Relaxed structures: Fm-3m Mg2Ge(111) on Pnma InSbS3(001)

4 cells of Mg2Ge(111) on 2 of InSbS3(001), with [1-21] along [010]; the film is strained by +3.9% and −1.5% in the plane and −0.3% along its normal. The learned potential PET-MAD placed the film on the substrate, for up to three pairs of terminations. DFT then relaxed up to 6 Å on each side of the interface, with the rest of the substrate held and the rest of the film rigid, and the same atoms of each slab alone.

The interface (28 Ge, 12 In, 56 Mg, 36 S and 12 Sb atoms), relaxed in r2SCAN+rVV10:
144
Lattice="7.6539 0 0 0 9.3148 0 0 0 57.6" pbc="T T F"
S 2.871 7.647 6.636
S 6.698 7.647 6.636
Sb 0.962 9.114 7.567
Sb 4.789 9.114 7.567
S 0.959 4.524 7.761
S 4.786 4.524 7.761
In 2.874 5.961 8.649
In 6.701 5.961 8.649
S 2.869 1.451 9.203
S 6.696 1.451 9.203
S 0.961 7.773 9.625
S 4.788 7.773 9.625
In 0.961 3.293 9.983
In 4.788 3.293 9.983
S 2.876 4.712 10.921
S 6.703 4.712 10.921
Sb 2.871 0.223 11.389
Sb 6.698 0.223 11.389
S 0.957 1.771 12.127
S 4.784 1.771 12.127
S 0.957 6.428 13.285
S 4.784 6.428 13.285
Sb 2.87 4.899 14.067
Sb 6.697 4.899 14.067
S 2.87 0.031 14.482
S 6.697 0.031 14.482
In 0.957 7.915 15.438
In 4.784 7.915 15.438
S 0.957 3.176 15.816
S 4.784 3.176 15.816
S 2.87 6.138 16.263
S 6.697 6.138 16.263
In 2.87 1.4 16.641
In 6.697 1.4 16.641
S 0.957 9.284 17.597
S 4.784 9.284 17.597
Sb 0.957 4.416 18.011
Sb 4.784 4.416 18.011
S 2.87 2.887 18.793
S 6.697 2.887 18.793
S 2.87 7.544 19.951
S 6.697 7.544 19.951
Sb 0.985 9.128 20.688
Sb 4.8 9.079 20.684
S 4.882 4.596 21.148
S 0.938 4.686 21.112
In 2.939 5.96 22.027
In 6.713 6.059 22.171
S 2.795 1.51 22.382
S 6.666 1.517 22.356
S 4.783 7.812 22.888
S 0.902 7.876 22.933
In 4.645 3.132 23.236
In 1.066 3.208 23.204
S 2.896 4.744 24.246
Sb 6.755 9.239 24.248
S 6.801 4.588 24.358
S 0.872 1.549 25.4
S 4.734 1.716 25.411
Sb 2.887 0.092 25.529
Mg 7.622 5.02 26.944
Mg 4.018 2.94 27.45
Mg 0.048 0.627 27.599
Mg 3.962 7.306 27.603
Ge 6.506 7.49 28.099
Ge 2.599 5.124 28.188
Ge 2.67 0.434 28.285
Ge 6.494 2.88 28.402
Mg 1.314 7.351 29.119
Mg 5.217 0.524 29.201
Mg 1.36 2.961 29.212
Mg 5.309 5.131 29.221
Mg 2.667 5.172 30.984
Mg 6.456 7.507 30.978
Mg 2.636 0.469 31.085
Mg 6.476 2.852 31.071
Ge 5.197 0.499 31.944
Ge 1.366 7.49 31.917
Ge 1.403 2.812 31.95
Ge 5.204 5.191 31.964
Mg 0.112 0.506 32.862
Mg 3.939 2.835 32.862
Mg 0.112 5.163 32.862
Mg 3.939 7.492 32.862
Mg 5.198 0.505 34.69
Mg 1.371 2.834 34.69
Mg 5.198 5.162 34.69
Mg 1.371 7.491 34.69
Ge 0.105 0.506 35.6
Ge 3.932 2.834 35.6
Ge 0.105 5.163 35.6
Ge 3.932 7.492 35.6
Mg 2.664 0.506 36.511
Mg 6.491 2.835 36.511
Mg 2.664 5.163 36.511
Mg 6.491 7.492 36.511
Mg 0.096 0.505 38.339
Mg 3.922 2.834 38.339
Mg 0.096 5.162 38.339
Mg 3.922 7.491 38.339
Ge 2.657 0.506 39.249
Ge 6.484 2.834 39.249
Ge 2.657 5.163 39.249
Ge 6.484 7.492 39.249
Mg 5.215 0.506 40.16
Mg 1.388 2.835 40.16
Mg 5.215 5.163 40.16
Mg 1.388 7.492 40.16
Mg 2.647 0.505 41.989
Mg 6.474 2.834 41.989
Mg 2.647 5.162 41.989
Mg 6.474 7.491 41.989
Ge 5.208 0.506 42.898
Ge 1.381 2.834 42.898
Ge 5.208 5.163 42.898
Ge 1.381 7.492 42.898
Mg 0.112 0.506 43.81
Mg 3.939 2.835 43.81
Mg 0.112 5.163 43.81
Mg 3.939 7.492 43.81
Mg 5.198 0.505 45.638
Mg 1.371 2.834 45.638
Mg 5.198 5.162 45.638
Mg 1.371 7.491 45.638
Ge 0.106 0.505 46.53
Ge 3.933 2.834 46.53
Ge 0.106 5.163 46.53
Ge 3.933 7.492 46.53
Mg 2.663 0.504 47.468
Mg 6.489 2.833 47.468
Mg 2.663 5.162 47.468
Mg 6.489 7.49 47.468
Mg 0.079 0.503 49.258
Mg 3.906 2.832 49.258
Mg 0.079 5.16 49.258
Mg 3.906 7.489 49.258
Ge 2.621 0.5 50.256
Ge 6.448 2.829 50.256
Ge 2.621 5.158 50.256
Ge 6.448 7.486 50.256
Mg 5.178 0.502 50.93
Mg 1.351 2.83 50.93
Mg 5.178 5.159 50.93
Mg 1.351 7.488 50.93

The strained slab of Fm-3m Mg2Ge(111) alone (28 Ge and 56 Mg atoms), relaxed in r2SCAN+rVV10:
84
Lattice="7.6539 0 0 0 9.3148 0 0 0 38.4" pbc="T T F"
Mg 0.088 0.479 7.518
Mg 3.914 2.807 7.517
Mg 0.088 5.136 7.517
Mg 3.914 7.465 7.518
Ge 2.645 0.477 8.197
Ge 6.472 2.805 8.197
Ge 2.645 5.134 8.198
Ge 6.472 7.463 8.197
Mg 5.189 0.479 9.195
Mg 1.362 2.809 9.195
Mg 5.19 5.135 9.195
Mg 1.362 7.464 9.195
Mg 2.608 0.478 10.983
Mg 6.435 2.806 10.984
Mg 2.609 5.136 10.984
Mg 6.435 7.464 10.983
Ge 5.165 0.479 11.922
Ge 1.338 2.808 11.922
Ge 5.165 5.136 11.922
Ge 1.338 7.465 11.922
Mg 0.071 0.48 12.815
Mg 3.898 2.808 12.815
Mg 0.071 5.137 12.815
Mg 3.898 7.466 12.815
Mg 5.157 0.479 14.643
Mg 1.33 2.808 14.643
Mg 5.157 5.136 14.643
Mg 1.33 7.465 14.643
Ge 0.064 0.479 15.553
Ge 3.891 2.808 15.553
Ge 0.064 5.137 15.553
Ge 3.891 7.466 15.553
Mg 2.623 0.48 16.464
Mg 6.449 2.808 16.464
Mg 2.623 5.137 16.464
Mg 6.449 7.466 16.464
Mg 0.054 0.479 18.293
Mg 3.881 2.808 18.293
Mg 0.054 5.136 18.293
Mg 3.881 7.465 18.293
Ge 2.615 0.479 19.203
Ge 6.442 2.808 19.203
Ge 2.615 5.137 19.203
Ge 6.442 7.466 19.203
Mg 5.174 0.48 20.114
Mg 1.347 2.808 20.114
Mg 5.174 5.137 20.114
Mg 1.347 7.466 20.114
Mg 2.606 0.479 21.942
Mg 6.433 2.808 21.942
Mg 2.606 5.136 21.942
Mg 6.433 7.465 21.942
Ge 5.167 0.479 22.852
Ge 1.34 2.808 22.852
Ge 5.167 5.137 22.852
Ge 1.34 7.466 22.852
Mg 0.071 0.48 23.763
Mg 3.898 2.808 23.763
Mg 0.071 5.137 23.763
Mg 3.898 7.466 23.763
Mg 5.157 0.479 25.591
Mg 1.33 2.808 25.591
Mg 5.157 5.136 25.591
Mg 1.33 7.465 25.591
Ge 0.064 0.479 26.483
Ge 3.891 2.808 26.483
Ge 0.064 5.137 26.483
Ge 3.891 7.465 26.483
Mg 2.621 0.478 27.421
Mg 6.448 2.807 27.421
Mg 2.621 5.135 27.421
Mg 6.448 7.464 27.421
Mg 0.038 0.477 29.212
Mg 3.865 2.805 29.212
Mg 0.038 5.134 29.212
Mg 3.865 7.463 29.212
Ge 2.579 0.474 30.209
Ge 6.406 2.803 30.209
Ge 2.579 5.131 30.209
Ge 6.406 7.46 30.209
Mg 5.137 0.476 30.883
Mg 1.31 2.804 30.883
Mg 5.137 5.133 30.883
Mg 1.31 7.462 30.883
